Relaxed structures from a DFT study of an adatom of Ni on free-standing monolayer 1T-PtSe2

They can include metastable forms and reference structures, such as a clean host or a free molecule. Learned potentials proposed many of the starting structures, and made any amorphous part.

A slab (NiPt25Se50, net moment 2 μB), relaxed in HSE06:
76
Lattice="18.4601 0 0 -9.23 15.9869 0 0 0 19" pbc="T T F"
Se 9.256 13.665 7.808
Se 5.544 7.44 7.901
Se 9.232 7.411 7.903
Se 12.919 7.439 7.931
Se 7.382 10.649 7.89
Se 11.1 10.613 7.888
Se -3.687 10.66 7.948
Se 3.69 10.677 7.93
Se 5.502 1.063 8.015
Se 9.231 1.059 7.99
Se 3.634 4.212 8.028
Se 7.366 4.227 7.967
Se 11.105 4.222 7.996
Se -1.835 7.46 8.004
Se 1.826 7.46 7.983
Se -0.002 10.675 7.961
Se -5.543 13.881 7.97
Se -1.848 13.87 7.971
Se 1.85 13.878 7.98
Se 5.545 13.917 7.994
Se 12.961 1.067 8.06
Se 14.802 4.224 8.059
Se -0.017 4.272 8.15
Se 1.752 1.109 8.166
Se 16.646 1.125 8.157
Pt 7.38 6.379 9.229
Pt 11.072 6.381 9.245
Pt 5.543 9.583 9.202
Pt 9.232 9.56 9.178
Pt 12.925 9.578 9.232
Pt 7.406 12.742 9.205
Pt 11.085 12.739 9.212
Pt 7.371 0.001 9.29
Pt 11.075 0.002 9.309
Pt 5.52 3.189 9.309
Pt 9.223 3.19 9.283
Pt -3.698 6.415 9.292
Pt 3.697 6.408 9.256
Pt -1.845 9.613 9.271
Pt 1.853 9.613 9.255
Pt -3.697 12.794 9.259
Pt 0 12.802 9.27
Pt 3.701 12.798 9.263
Pt 9.206 15.822 9.277
Pt -5.569 15.984 9.331
Pt 14.769 0.006 9.393
Pt 12.92 3.2 9.352
Pt 0.003 6.441 9.356
Pt 1.835 3.245 9.468
Pt -1.849 3.287 9.5
Se 3.715 8.547 10.533
Se 7.387 8.519 10.502
Se 11.061 8.521 10.51
Se -5.536 11.701 10.547
Se 5.552 11.697 10.532
Se 9.238 11.668 10.492
Se 7.38 2.135 10.592
Se 11.053 2.134 10.62
Se 9.218 5.335 10.559
Se 5.54 5.351 10.564
Se 12.906 5.362 10.599
Se -3.699 8.551 10.57
Se 0.012 8.597 10.597
Se -1.85 11.739 10.566
Se 1.858 11.734 10.559
Se -7.409 14.826 10.572
Se -3.696 14.905 10.586
Se -0.01 14.921 10.588
Se 3.668 14.895 10.622
Se 3.709 2.119 10.669
Se 1.898 5.44 10.659
Se -1.882 5.46 10.687
Se 7.334 14.781 10.713
Se 14.739 2.141 10.77
Ni 17.157 1.073 11.031
Se 0.039 2.87 11.192

A slab (NiPt25Se50, net moment 2 μB), relaxed in HSE06:
76
Lattice="18.4601 0 0 -9.23 15.9869 0 0 0 19" pbc="T T F"
Se 9.231 13.62 7.629
Se 9.231 1.059 7.833
Se 7.368 4.244 7.832
Se 11.086 4.243 7.826
Se 5.534 7.448 7.817
Se 9.226 7.424 7.793
Se 12.924 7.441 7.805
Se 7.371 10.641 7.798
Se 11.089 10.62 7.778
Se -3.685 10.654 7.818
Se 0.004 10.661 7.841
Se 3.693 10.658 7.829
Se -5.543 13.867 7.805
Se -1.845 13.86 7.826
Se 1.855 13.86 7.831
Se 5.555 13.873 7.821
Se 5.52 1.068 7.852
Se 12.941 1.068 7.853
Se 1.845 1.151 7.859
Se 16.621 1.158 7.867
Se 3.653 4.241 7.884
Se 14.805 4.24 7.879
Se -1.829 7.456 7.871
Se 1.833 7.457 7.876
Se -0.003 4.272 7.964
Pt 9.238 15.89 8.893
Pt 3.679 0.016 9.135
Pt 7.38 -0.001 9.136
Pt 11.083 0.001 9.137
Pt 14.786 0.024 9.144
Pt 9.229 3.19 9.13
Pt -3.694 6.402 9.149
Pt 7.381 6.381 9.119
Pt 11.076 6.38 9.113
Pt -1.845 9.604 9.145
Pt 1.85 9.605 9.15
Pt 5.54 9.584 9.12
Pt 9.231 9.562 9.078
Pt 12.924 9.578 9.106
Pt 11.067 12.737 9.068
Pt -3.699 12.792 9.115
Pt 0.003 12.797 9.132
Pt 3.707 12.797 9.126
Pt 7.408 12.753 9.088
Pt 5.53 3.192 9.159
Pt 12.926 3.195 9.154
Pt 0 6.418 9.218
Pt 3.692 6.401 9.157
Pt -1.848 3.235 9.272
Pt 1.836 3.225 9.272
Se -7.441 14.894 10.348
Se 7.388 2.129 10.443
Se 11.071 2.132 10.442
Se 5.545 5.332 10.447
Se 9.23 5.324 10.424
Se 12.913 5.336 10.44
Se -3.701 8.538 10.437
Se 3.703 8.539 10.446
Se 7.395 8.517 10.407
Se 11.07 8.516 10.397
Se -5.544 11.715 10.409
Se -1.854 11.741 10.43
Se 1.858 11.743 10.435
Se 5.553 11.724 10.425
Se 9.24 11.683 10.381
Se -3.702 14.914 10.429
Se 0.001 14.926 10.434
Se 3.704 14.921 10.436
Se 7.439 14.923 10.381
Se 3.703 2.112 10.489
Se 14.749 2.122 10.492
Se -1.881 5.395 10.521
Se 1.876 5.386 10.522
Se 0.001 8.573 10.476
Se -0.014 2.648 10.903
Ni 0.038 0.376 11.371

A slab (NiPt25Se50), relaxed in HSE06:
76
Lattice="18.4601 0 0 -9.23 15.9869 0 0 0 19" pbc="T T F"
Se 9.23 13.64 7.624
Se 5.527 1.07 7.848
Se 9.23 1.061 7.833
Se 12.934 1.07 7.848
Se 1.852 1.152 7.847
Se 16.61 1.152 7.847
Se 7.374 4.246 7.829
Se 11.087 4.246 7.829
Se 5.535 7.446 7.809
Se 9.23 7.426 7.792
Se 12.926 7.446 7.81
Se 7.371 10.623 7.776
Se 11.09 10.625 7.777
Se -3.688 10.656 7.818
Se 0 10.662 7.835
Se 3.688 10.656 7.817
Se -5.542 13.872 7.805
Se -1.847 13.862 7.826
Se 1.848 13.862 7.825
Se 5.543 13.873 7.803
Se 3.663 4.243 7.872
Se 14.799 4.243 7.873
Se 0 4.272 7.949
Se -1.832 7.457 7.866
Se 1.832 7.457 7.865
Pt 9.231 15.895 8.889
Pt 3.683 0.019 9.133
Pt 7.381 0.001 9.135
Pt 11.08 0.001 9.135
Pt 14.779 0.019 9.132
Pt 9.231 3.192 9.131
Pt -3.693 6.401 9.148
Pt 3.694 6.401 9.146
Pt 7.383 6.383 9.115
Pt 11.078 6.383 9.116
Pt -1.847 9.604 9.141
Pt 1.848 9.604 9.141
Pt 5.538 9.583 9.107
Pt 9.23 9.566 9.074
Pt 12.923 9.583 9.108
Pt -3.701 12.795 9.115
Pt 0 12.797 9.129
Pt 3.702 12.795 9.114
Pt 7.397 12.752 9.062
Pt 11.063 12.751 9.063
Pt 5.535 3.195 9.153
Pt 12.926 3.194 9.154
Pt 0 6.417 9.207
Pt -1.843 3.229 9.258
Pt 1.844 3.23 9.257
Se -7.448 14.921 10.341
Se 7.452 14.92 10.34
Se 7.389 2.131 10.443
Se 11.072 2.131 10.443
Se 5.545 5.335 10.44
Se 9.23 5.326 10.424
Se 12.915 5.335 10.441
Se -3.702 8.54 10.436
Se 3.702 8.54 10.435
Se 7.392 8.521 10.399
Se 11.068 8.521 10.4
Se -5.552 11.724 10.406
Se -1.856 11.741 10.428
Se 1.857 11.741 10.427
Se 5.553 11.724 10.405
Se 9.23 11.692 10.368
Se -3.701 14.917 10.43
Se 0.001 14.925 10.433
Se 3.703 14.916 10.428
Se 3.705 2.118 10.481
Se 14.755 2.118 10.482
Se -1.876 5.387 10.511
Se 1.877 5.387 10.509
Se 0.001 8.571 10.469
Se 0.001 2.612 10.865
Ni 0.024 0.377 11.376

A slab (NiPt25Se50, charge -1, net moment 1 μB), relaxed in r2SCAN+rVV10:
76
Lattice="18.4222 0 0 -9.2111 15.9541 0 0 0 19" pbc="T T F"
Se 9.213 13.497 7.683
Se 7.352 10.569 7.923
Se 11.074 10.569 7.922
Se 5.521 1.081 8.02
Se 9.213 1.064 8.013
Se 12.905 1.081 8.02
Se 1.832 1.164 8.022
Se 16.596 1.164 8.023
Se 7.361 4.232 8.017
Se 11.065 4.232 8.016
Se -1.829 7.44 8.045
Se 1.834 7.44 8.045
Se 5.527 7.418 7.987
Se 9.213 7.39 7.968
Se 12.899 7.419 7.986
Se -3.682 10.631 7.978
Se 0.002 10.643 7.994
Se 3.687 10.631 7.979
Se -1.843 13.841 7.984
Se 1.848 13.841 7.985
Se -5.535 13.85 7.956
Se 5.54 13.85 7.956
Se 3.667 4.242 8.053
Se 14.759 4.243 8.052
Se 0.002 4.271 8.141
Pt 9.214 15.791 8.967
Pt 7.386 12.717 9.219
Pt 11.04 12.716 9.217
Pt 3.662 0.02 9.312
Pt 7.363 0.002 9.328
Pt 11.064 0.002 9.328
Pt 14.766 0.021 9.313
Pt 9.213 3.182 9.341
Pt 7.368 6.364 9.32
Pt 11.058 6.364 9.32
Pt 9.213 9.54 9.251
Pt -1.842 9.59 9.328
Pt 1.847 9.59 9.328
Pt 5.528 9.557 9.295
Pt 12.899 9.557 9.294
Pt -3.698 12.772 9.289
Pt 0.002 12.775 9.308
Pt 3.702 12.772 9.289
Pt 5.52 3.187 9.362
Pt 12.907 3.187 9.361
Pt -3.683 6.392 9.354
Pt 0.002 6.412 9.413
Pt 3.687 6.392 9.354
Pt -1.828 3.227 9.468
Pt 1.832 3.227 9.468
Se 9.214 11.669 10.543
Se -7.461 14.89 10.523
Se 7.467 14.892 10.523
Se 7.378 8.508 10.61
Se 11.049 8.508 10.61
Se -5.541 11.705 10.604
Se -1.852 11.725 10.628
Se 1.856 11.725 10.628
Se 5.546 11.705 10.605
Se -3.705 14.882 10.63
Se 0.002 14.89 10.644
Se 3.709 14.882 10.63
Se 3.685 2.103 10.7
Se 7.371 2.118 10.67
Se 11.055 2.118 10.67
Se 14.742 2.104 10.699
Se 5.531 5.325 10.672
Se 9.213 5.313 10.654
Se 12.896 5.325 10.671
Se -1.866 5.393 10.746
Se 1.87 5.393 10.747
Se -3.683 8.534 10.66
Se 3.688 8.534 10.661
Se 0.002 8.572 10.685
Se 0.002 2.63 11.118
Ni -0.001 0.43 11.317

A slab (NiPt25Se50, charge -1, net moment 1 μB), relaxed in r2SCAN+rVV10:
76
Lattice="18.4222 0 0 -9.2111 15.9541 0 0 0 19" pbc="T T F"
Se 5.519 1.062 8.002
Se 9.222 1.062 8.002
Se 3.735 4.284 7.956
Se 7.37 4.256 7.972
Se 11 4.287 7.951
Se -1.84 7.439 8.03
Se 1.837 7.439 8.003
Se 5.528 7.446 7.972
Se 9.212 7.446 7.971
Se 12.903 7.439 8.002
Se -3.68 10.638 8.005
Se -0.001 10.638 8.005
Se 3.688 10.646 8.003
Se 7.37 10.58 7.955
Se 11.052 10.646 8.002
Se -5.531 13.831 8.029
Se -1.841 13.825 8.005
Se 1.85 13.831 8.03
Se 1.809 1.055 8.098
Se 12.933 1.056 8.098
Se -0.024 4.229 8.097
Se 14.764 4.228 8.097
Se 5.538 13.862 8.097
Se 9.203 13.862 8.097
Se 16.583 1.064 8.247
Pt 7.37 0.002 9.322
Pt 5.532 3.196 9.309
Pt 9.208 3.196 9.309
Pt 3.692 6.384 9.31
Pt 7.37 6.382 9.295
Pt 11.048 6.384 9.309
Pt -5.526 9.572 9.322
Pt -1.841 9.575 9.336
Pt 1.845 9.573 9.323
Pt 5.53 9.567 9.309
Pt 9.211 9.567 9.309
Pt -3.681 12.763 9.336
Pt -0.001 12.763 9.336
Pt 11.048 -0.001 9.363
Pt 1.867 3.204 9.36
Pt 12.873 3.205 9.36
Pt -3.685 6.389 9.363
Pt 0.003 6.389 9.364
Pt 7.371 12.737 9.36
Pt -7.362 12.759 9.363
Pt 3.681 12.759 9.364
Pt -5.518 15.952 9.364
Pt -1.841 3.236 9.5
Pt -9.17 15.931 9.501
Pt 5.49 15.933 9.5
Se 7.37 2.13 10.643
Se 5.534 5.322 10.626
Se 9.206 5.322 10.625
Se 3.688 8.509 10.644
Se 7.37 8.502 10.626
Se 11.053 8.508 10.644
Se 3.714 2.141 10.665
Se 11.026 2.143 10.663
Se 1.87 5.335 10.664
Se 12.87 5.336 10.663
Se -1.842 5.395 10.738
Se -3.69 8.527 10.661
Se 0.008 8.527 10.662
Se -5.513 11.685 10.661
Se -1.841 11.7 10.66
Se 1.832 11.686 10.662
Se 5.527 11.669 10.664
Se 9.215 11.669 10.665
Se -7.3 14.852 10.739
Se -3.664 14.888 10.661
Se -0.017 14.889 10.661
Se 3.62 14.854 10.738
Se 0.086 2.181 10.94
Se 14.663 2.173 10.938
Se 7.37 14.792 10.936
Ni 16.589 1.061 11.049

A slab (NiPt25Se50, charge -1, net moment 1 μB), relaxed in r2SCAN+rVV10:
76
Lattice="18.4222 0 0 -9.2111 15.9541 0 0 0 19" pbc="T T F"
Se 1.928 1.112 7.62
Se 16.497 1.113 7.622
Se 9.213 13.732 7.622
Se 5.563 1.072 7.7
Se 9.212 1.059 7.722
Se 12.861 1.071 7.699
Se 0.001 4.242 7.733
Se 3.71 4.282 7.7
Se 7.388 4.266 7.703
Se 11.035 4.266 7.703
Se 14.714 4.283 7.698
Se -1.839 7.444 7.733
Se 1.84 7.445 7.734
Se 5.523 7.449 7.721
Se 9.212 7.425 7.703
Se 12.901 7.449 7.721
Se -3.683 10.64 7.734
Se 0.001 10.637 7.734
Se 3.685 10.641 7.734
Se 7.359 10.603 7.7
Se 11.065 10.602 7.699
Se -5.537 13.834 7.733
Se -1.844 13.826 7.734
Se 1.846 13.826 7.734
Se 5.54 13.835 7.735
Pt 0.001 0.001 8.773
Pt 3.695 0.026 9.031
Pt 14.729 0.027 9.032
Pt 1.87 3.187 9.03
Pt 5.532 3.194 9.028
Pt 9.212 3.192 9.036
Pt 12.893 3.194 9.027
Pt 16.553 3.188 9.03
Pt -3.684 6.382 9.05
Pt 7.37 6.382 9.036
Pt 11.054 6.383 9.036
Pt 9.212 9.569 9.028
Pt 7.388 12.743 9.031
Pt 11.037 12.743 9.032
Pt 7.37 0.001 9.051
Pt 11.055 0.002 9.051
Pt 0.001 6.373 9.056
Pt 3.686 6.382 9.051
Pt -5.527 9.573 9.05
Pt -1.842 9.573 9.057
Pt 1.844 9.574 9.057
Pt 5.529 9.574 9.051
Pt -3.691 12.769 9.056
Pt 0.001 12.765 9.058
Pt 3.693 12.769 9.057
Se 0.001 2.031 10.328
Se -7.45 14.94 10.333
Se 7.456 14.941 10.328
Se 3.693 2.132 10.359
Se 7.37 2.133 10.363
Se 11.055 2.133 10.362
Se 14.731 2.134 10.36
Se -1.842 5.307 10.377
Se 1.844 5.307 10.376
Se 5.531 5.317 10.363
Se 9.212 5.319 10.357
Se 12.893 5.316 10.362
Se -3.682 8.511 10.383
Se 0.001 8.506 10.38
Se 3.684 8.511 10.383
Se 7.374 8.508 10.362
Se 11.05 8.508 10.362
Se -5.536 11.705 10.377
Se -1.845 11.702 10.38
Se 1.846 11.702 10.381
Se 5.539 11.706 10.377
Se 9.213 11.692 10.36
Se -3.693 14.898 10.378
Se 0.001 14.89 10.384
Se 3.695 14.898 10.378
Ni 0.003 0.003 11.38

A slab (NiPt25Se50, charge -1, net moment 1 μB), relaxed in HSE06:
76
Lattice="18.4601 0 0 -9.23 15.9869 0 0 0 19" pbc="T T F"
Se 3.809 4.345 7.443
Se 10.96 4.345 7.443
Se 5.527 1.068 7.534
Se 9.243 1.068 7.534
Se 7.385 4.281 7.493
Se 5.538 7.487 7.513
Se 9.232 7.487 7.513
Se 7.385 10.647 7.534
Se -1.845 13.85 7.545
Se 1.803 1.063 7.622
Se 12.967 1.063 7.622
Se -0.037 4.23 7.647
Se 14.807 4.23 7.648
Se -1.845 7.45 7.591
Se 1.826 7.454 7.563
Se 12.943 7.454 7.563
Se -3.686 10.655 7.561
Se -0.005 10.655 7.561
Se 3.688 10.669 7.56
Se 11.081 10.669 7.56
Se -5.543 13.855 7.565
Se 1.852 13.855 7.565
Se 5.538 13.87 7.603
Se 9.231 13.87 7.603
Se 16.615 1.065 7.685
Pt 7.385 0.007 8.831
Pt 5.555 3.215 8.808
Pt 9.215 3.215 8.808
Pt 3.706 6.407 8.825
Pt 7.385 6.408 8.804
Pt 11.064 6.407 8.825
Pt 5.539 9.597 8.845
Pt 9.231 9.597 8.845
Pt 3.695 0.009 8.865
Pt 11.074 0.009 8.866
Pt 1.877 3.218 8.859
Pt 12.893 3.217 8.859
Pt 0 6.389 8.898
Pt 14.77 6.389 8.898
Pt -5.534 9.591 8.86
Pt -1.845 9.592 8.874
Pt 1.843 9.591 8.86
Pt -7.377 12.789 8.882
Pt -3.689 12.792 8.858
Pt -0.002 12.792 8.858
Pt 3.686 12.789 8.882
Pt 7.385 12.772 8.893
Pt 16.615 3.175 9.009
Pt 5.537 15.972 8.96
Pt 9.232 15.972 8.96
Se 7.385 2.135 10.132
Se 3.72 2.162 10.131
Se 11.049 2.162 10.131
Se 1.889 5.335 10.149
Se 5.553 5.338 10.109
Se 9.217 5.338 10.109
Se 12.88 5.335 10.149
Se 7.385 8.523 10.132
Se -3.677 14.93 10.149
Se -0.014 14.93 10.149
Se -1.845 5.348 10.234
Se -3.696 8.537 10.178
Se 0.006 8.537 10.178
Se 3.695 8.529 10.154
Se 11.075 8.529 10.155
Se -5.526 11.72 10.167
Se -1.845 11.732 10.166
Se 1.836 11.72 10.167
Se 5.532 11.711 10.179
Se 9.238 11.711 10.179
Se -7.347 14.911 10.202
Se 3.657 14.911 10.202
Se 7.385 14.897 10.275
Se -0.097 2.029 10.404
Se 14.867 2.029 10.405
Ni 16.615 0.958 11.557

A slab (NiPt25Se50, charge -2), relaxed in r2SCAN+rVV10:
76
Lattice="18.4222 0 0 -9.2111 15.9541 0 0 0 19" pbc="T T F"
Se 16.275 1.24 7.687
Se 12.812 1.086 7.938
Se 14.677 4.317 7.938
Se 1.943 1.019 8.009
Se 9.192 1.08 8.016
Se 0.02 4.227 7.974
Se 3.721 4.255 8.023
Se 7.352 4.257 8.047
Se 11.004 4.284 8.005
Se 1.855 7.434 8.008
Se 5.53 7.444 8.039
Se -1.849 7.45 8.007
Se 9.202 7.461 8.047
Se 12.873 7.455 8.016
Se 0.005 10.634 8.018
Se 3.701 10.632 8.008
Se 7.388 10.606 8.024
Se 1.835 13.831 8.007
Se 5.561 13.824 7.974
Se 9.301 13.763 8.009
Se 5.517 1.054 8.076
Se -3.687 10.647 8.081
Se 11.058 10.651 8.077
Se -1.853 13.825 8.081
Se -5.514 13.82 8.162
Pt 18.282 0.082 8.915
Pt 14.718 0.038 9.236
Pt 16.538 3.189 9.236
Pt 11.032 0.005 9.326
Pt 1.857 3.155 9.314
Pt 12.876 3.203 9.28
Pt 0.001 6.358 9.31
Pt 14.724 6.399 9.327
Pt 1.854 9.566 9.333
Pt 3.706 12.776 9.309
Pt 7.408 12.77 9.314
Pt 5.522 3.184 9.386
Pt 9.195 3.196 9.355
Pt 3.683 6.373 9.351
Pt 7.363 6.386 9.369
Pt 11.042 6.395 9.355
Pt -5.518 9.567 9.391
Pt -1.826 9.562 9.358
Pt 5.534 9.58 9.351
Pt 9.215 9.581 9.387
Pt -3.664 12.752 9.441
Pt 0.017 12.756 9.358
Pt -1.832 15.95 9.39
Pt -7.339 12.767 9.482
Pt -5.514 15.928 9.481
Se -0.04 2.005 10.53
Se 7.456 14.988 10.529
Se 11.06 2.129 10.64
Se 14.722 2.137 10.56
Se -1.842 5.289 10.623
Se 1.824 5.293 10.645
Se 12.898 5.313 10.64
Se 5.54 11.729 10.645
Se 3.71 14.906 10.623
Se 3.659 2.137 10.711
Se 7.374 2.122 10.706
Se 5.517 5.323 10.695
Se 9.207 5.321 10.687
Se -3.653 8.503 10.704
Se 0.019 8.483 10.652
Se 3.684 8.51 10.673
Se 7.36 8.516 10.696
Se 11.062 8.508 10.706
Se -1.789 11.67 10.714
Se 1.875 11.698 10.652
Se 9.19 11.718 10.712
Se 0.022 14.868 10.703
Se -5.486 11.669 10.781
Se -3.636 14.872 10.781
Se -6.979 14.666 11.133
Ni -8.891 15.771 11.313

A slab (NiPt25Se50, charge -2, net moment 2 μB), relaxed in r2SCAN+rVV10:
76
Lattice="18.4222 0 0 -9.2111 15.9541 0 0 0 19" pbc="T T F"
Se 16.288 1.234 7.676
Se 12.825 1.081 7.892
Se 0.013 4.23 7.941
Se 10.993 4.291 7.924
Se 14.69 4.309 7.895
Se 1.838 13.828 7.949
Se 5.555 13.83 7.938
Se 1.923 1.007 8.004
Se 5.505 1.051 8.021
Se 9.187 1.072 7.95
Se 3.718 4.261 7.956
Se 7.357 4.261 7.973
Se -1.844 7.45 7.951
Se 1.848 7.437 7.952
Se 5.527 7.446 7.962
Se 9.202 7.455 7.973
Se 12.878 7.464 7.952
Se 0.005 10.634 7.962
Se 3.695 10.637 7.951
Se 7.382 10.607 7.956
Se -3.683 10.652 8.016
Se 11.055 10.665 8.023
Se -1.855 13.82 8.015
Se 9.301 13.788 8.004
Se -5.515 13.822 8.121
Pt 18.286 0.08 8.954
Pt 14.695 0.046 9.201
Pt 12.875 3.204 9.224
Pt 16.522 3.205 9.204
Pt 11.039 0.006 9.266
Pt 1.865 3.168 9.283
Pt 5.514 3.186 9.32
Pt 9.2 3.196 9.281
Pt 0.001 6.365 9.265
Pt 3.682 6.374 9.288
Pt 7.36 6.389 9.295
Pt 11.045 6.391 9.282
Pt 14.727 6.393 9.268
Pt -5.52 9.571 9.324
Pt -1.828 9.564 9.3
Pt 1.853 9.568 9.276
Pt 5.534 9.581 9.287
Pt 9.211 9.59 9.321
Pt 0.015 12.757 9.299
Pt 3.701 12.773 9.262
Pt 7.402 12.757 9.282
Pt -1.836 15.951 9.322
Pt -7.335 12.758 9.447
Pt -3.66 12.751 9.386
Pt -5.502 15.93 9.447
Se -0.052 2.038 10.509
Se 14.724 2.136 10.544
Se 7.416 14.982 10.506
Se 7.379 2.127 10.633
Se 11.056 2.133 10.578
Se -1.844 5.305 10.584
Se 1.83 5.309 10.602
Se 5.519 5.324 10.622
Se 9.208 5.321 10.608
Se 12.893 5.315 10.579
Se -3.663 8.5 10.632
Se 0.017 8.49 10.6
Se 3.686 8.51 10.609
Se 7.361 8.516 10.621
Se 11.059 8.502 10.634
Se 1.868 11.697 10.599
Se 5.53 11.718 10.601
Se 0.019 14.879 10.63
Se 3.695 14.901 10.581
Se 3.665 2.143 10.675
Se -5.474 11.643 10.724
Se -1.788 11.67 10.657
Se 9.189 11.715 10.677
Se -3.607 14.876 10.723
Se -6.963 14.658 11.092
Ni -8.876 15.748 11.324

A slab (NiPt25Se50, charge +1, net moment 1 μB), relaxed in HSE06:
76
Lattice="18.4601 0 0 -9.23 15.9869 0 0 0 19" pbc="T T F"
Se 1.879 1.094 7.544
Se 16.578 1.1 7.545
Se 9.234 13.821 7.546
Se 5.525 1.06 7.593
Se 9.231 1.063 7.576
Se 12.938 1.061 7.597
Se -0.001 4.267 7.608
Se 3.67 4.268 7.594
Se 7.378 4.27 7.555
Se 11.08 4.27 7.554
Se 14.784 4.273 7.591
Se -1.837 7.472 7.604
Se 1.839 7.472 7.604
Se 5.527 7.477 7.577
Se 9.229 7.476 7.555
Se 12.934 7.476 7.575
Se -3.685 10.674 7.604
Se 0.003 10.669 7.612
Se 3.689 10.677 7.606
Se 7.379 10.69 7.599
Se 11.084 10.68 7.591
Se -5.542 13.866 7.607
Se -1.847 13.858 7.604
Se 1.853 13.858 7.606
Se 5.547 13.87 7.614
Pt 0.002 0.011 8.762
Pt 3.699 0.027 8.902
Pt 7.385 0.011 8.891
Pt 11.077 0.012 8.892
Pt 14.762 0.033 8.911
Pt 1.864 3.202 8.904
Pt 5.545 3.211 8.872
Pt 9.23 3.208 8.86
Pt 12.914 3.213 8.872
Pt 16.593 3.21 8.905
Pt -3.693 6.407 8.891
Pt 0.001 6.402 8.911
Pt 3.692 6.404 8.892
Pt 7.384 6.404 8.861
Pt 11.075 6.404 8.859
Pt -5.536 9.599 8.891
Pt -1.844 9.603 8.909
Pt 1.848 9.603 8.91
Pt 5.539 9.601 8.893
Pt 9.231 9.592 8.874
Pt -3.692 12.8 8.911
Pt 0.002 12.8 8.909
Pt 3.698 12.802 8.916
Pt 7.401 12.784 8.913
Pt 11.069 12.78 8.905
Se -0.009 2.102 10.192
Se 3.712 2.152 10.201
Se 7.39 2.155 10.175
Se 11.069 2.156 10.177
Se 14.747 2.159 10.203
Se -1.855 5.339 10.21
Se 1.855 5.333 10.209
Se 5.552 5.337 10.176
Se 9.23 5.339 10.158
Se 12.907 5.339 10.175
Se -3.699 8.531 10.197
Se 0.002 8.534 10.212
Se 3.703 8.529 10.197
Se 7.393 8.523 10.177
Se 11.07 8.523 10.175
Se -5.541 11.725 10.209
Se -1.846 11.736 10.212
Se 1.85 11.736 10.214
Se 5.547 11.726 10.214
Se 9.236 11.706 10.204
Se -7.419 14.943 10.188
Se -3.691 14.941 10.208
Se 0 14.944 10.196
Se 3.69 14.943 10.214
Se 7.412 14.949 10.201
Ni 0.007 0.014 11.456

A slab (NiPt25Se50), relaxed in HSE06:
76
Lattice="18.4601 0 0 -9.23 15.9869 0 0 0 19" pbc="T T F"
Se 7.362 10.619 7.739
Se 9.207 13.736 7.694
Se 9.225 1.054 7.835
Se 7.366 4.227 7.823
Se 11.087 4.228 7.821
Se 5.534 7.436 7.772
Se 9.227 7.417 7.759
Se 12.912 7.44 7.772
Se -1.843 7.456 7.831
Se 1.825 7.455 7.835
Se -3.702 10.669 7.792
Se -0.012 10.665 7.81
Se 3.678 10.657 7.789
Se 11.066 10.66 7.763
Se -5.56 13.885 7.843
Se -1.863 13.863 7.828
Se 1.838 13.862 7.819
Se 5.533 13.876 7.818
Se 5.504 1.062 7.88
Se 12.949 1.058 7.866
Se 3.666 4.229 7.87
Se 14.799 4.216 7.872
Se 1.798 1.112 7.996
Se 16.69 1.089 7.999
Se -0.007 4.267 7.96
Pt 9.218 9.561 9.043
Pt 9.227 3.184 9.129
Pt 3.692 6.406 9.119
Pt 7.379 6.378 9.088
Pt 11.071 6.377 9.089
Pt 14.754 6.4 9.115
Pt -1.861 9.604 9.11
Pt 1.837 9.603 9.111
Pt 5.529 9.576 9.071
Pt 12.905 9.584 9.07
Pt 7.369 12.741 9.065
Pt 11.045 12.742 9.088
Pt -3.71 12.791 9.12
Pt -0.01 12.793 9.119
Pt 3.688 12.786 9.105
Pt 9.243 15.825 9.146
Pt -1.853 15.984 9.146
Pt 1.848 15.98 9.138
Pt 3.684 0.009 9.207
Pt 5.531 3.193 9.168
Pt 12.926 3.184 9.161
Pt -0.01 6.427 9.185
Pt 5.556 15.978 9.182
Pt -1.85 3.232 9.286
Pt 1.84 3.26 9.289
Se 11.067 2.125 10.445
Se 5.542 5.349 10.425
Se 9.226 5.328 10.406
Se 12.908 5.34 10.423
Se -3.723 8.539 10.392
Se 3.695 8.542 10.402
Se 7.384 8.517 10.361
Se 11.059 8.516 10.368
Se -0.013 8.579 10.439
Se -5.561 11.697 10.399
Se -1.862 11.727 10.415
Se 1.843 11.728 10.411
Se 5.532 11.696 10.388
Se 9.204 11.669 10.364
Se 7.387 14.821 10.44
Se -0.001 14.915 10.432
Se 3.685 14.897 10.437
Se 3.702 2.138 10.524
Se 7.391 2.129 10.452
Se 14.745 2.116 10.515
Se -1.896 5.419 10.496
Se 1.879 5.434 10.499
Se -7.362 14.862 10.5
Se -3.681 14.9 10.458
Se -0.003 2.734 10.917
Ni 0.53 0.671 11.306
